Relaxed crystal structures

FeSc3O6 (R32), relaxed in r2SCAN+U:
{"group": "R32", "cell": {"a": 5.266, "c": 28.265}, "sites": [["Sc", "6c", 0, 0, 0.0525], ["Sc", "6c", 0, 0, 0.1982], ["Sc", "6c", 0, 0, 0.4465], ["Fe", "6c", 0, 0, 0.3036], ["O", "9d", 0.687, 0, 0], ["O", "9e", 0.7003, 0, 0.5], ["O", "18f", 0.2968, -0.0007, 0.2513]]}

BiFeO4 (P21212), relaxed in r2SCAN+U:
{"group": "P2_12_12", "cell": {"a": 5.233, "b": 4.743, "c": 5.753}, "sites": [["Fe", "2a", 0, 0, 0.9318], ["Bi", "2b", 0, 0.5, 0.3983], ["O", "4c", 0.1812, 0.2691, 0.132], ["O", "4c", 0.3388, 0.7323, 0.3524]]}
